Relaxed surfaces of TeGa2Se2 (Pmmn)

Miller indices refer to the conventional cell with roughly a = 3.8 Å, b = 13.0 Å, c = 5.6 Å. A slab's termination, or an adsorbate's site, needn't be the most stable one. Unless it was free, the lattice is the bulk crystal's, which may come from another functional.

A (001) slab (12 Ga, 12 Se and 6 Te atoms), relaxed in r2SCAN+rVV10:
30
Lattice="3.8886 0 0 0 12.9202 0 0 0 28.8971" pbc="T T F"
Te 0.972 9.69 7.057
Se 0.972 0.922 7.563
Se 0.972 5.538 7.563
Ga 0.972 7.768 8.701
Ga 0.972 11.612 8.701
Ga 2.916 1.304 9.057
Ga 2.916 5.156 9.057
Se 2.916 7.372 10.195
Se 2.916 12.008 10.195
Te 2.916 3.23 10.696
Te 0.972 9.69 12.68
Se 0.972 0.88 13.104
Se 0.972 5.58 13.104
Ga 0.972 7.763 14.31
Ga 0.972 11.617 14.31
Ga 2.916 1.303 14.587
Ga 2.916 5.157 14.587
Se 2.916 7.34 15.793
Se 2.916 12.04 15.793
Te 2.916 3.23 16.217
Te 0.972 9.69 18.201
Se 0.972 0.912 18.702
Se 0.972 5.548 18.702
Ga 0.972 7.765 19.84
Ga 0.972 11.616 19.84
Ga 2.916 1.308 20.196
Ga 2.916 5.152 20.196
Se 2.916 7.382 21.334
Se 2.916 11.998 21.334
Te 2.916 3.23 21.84
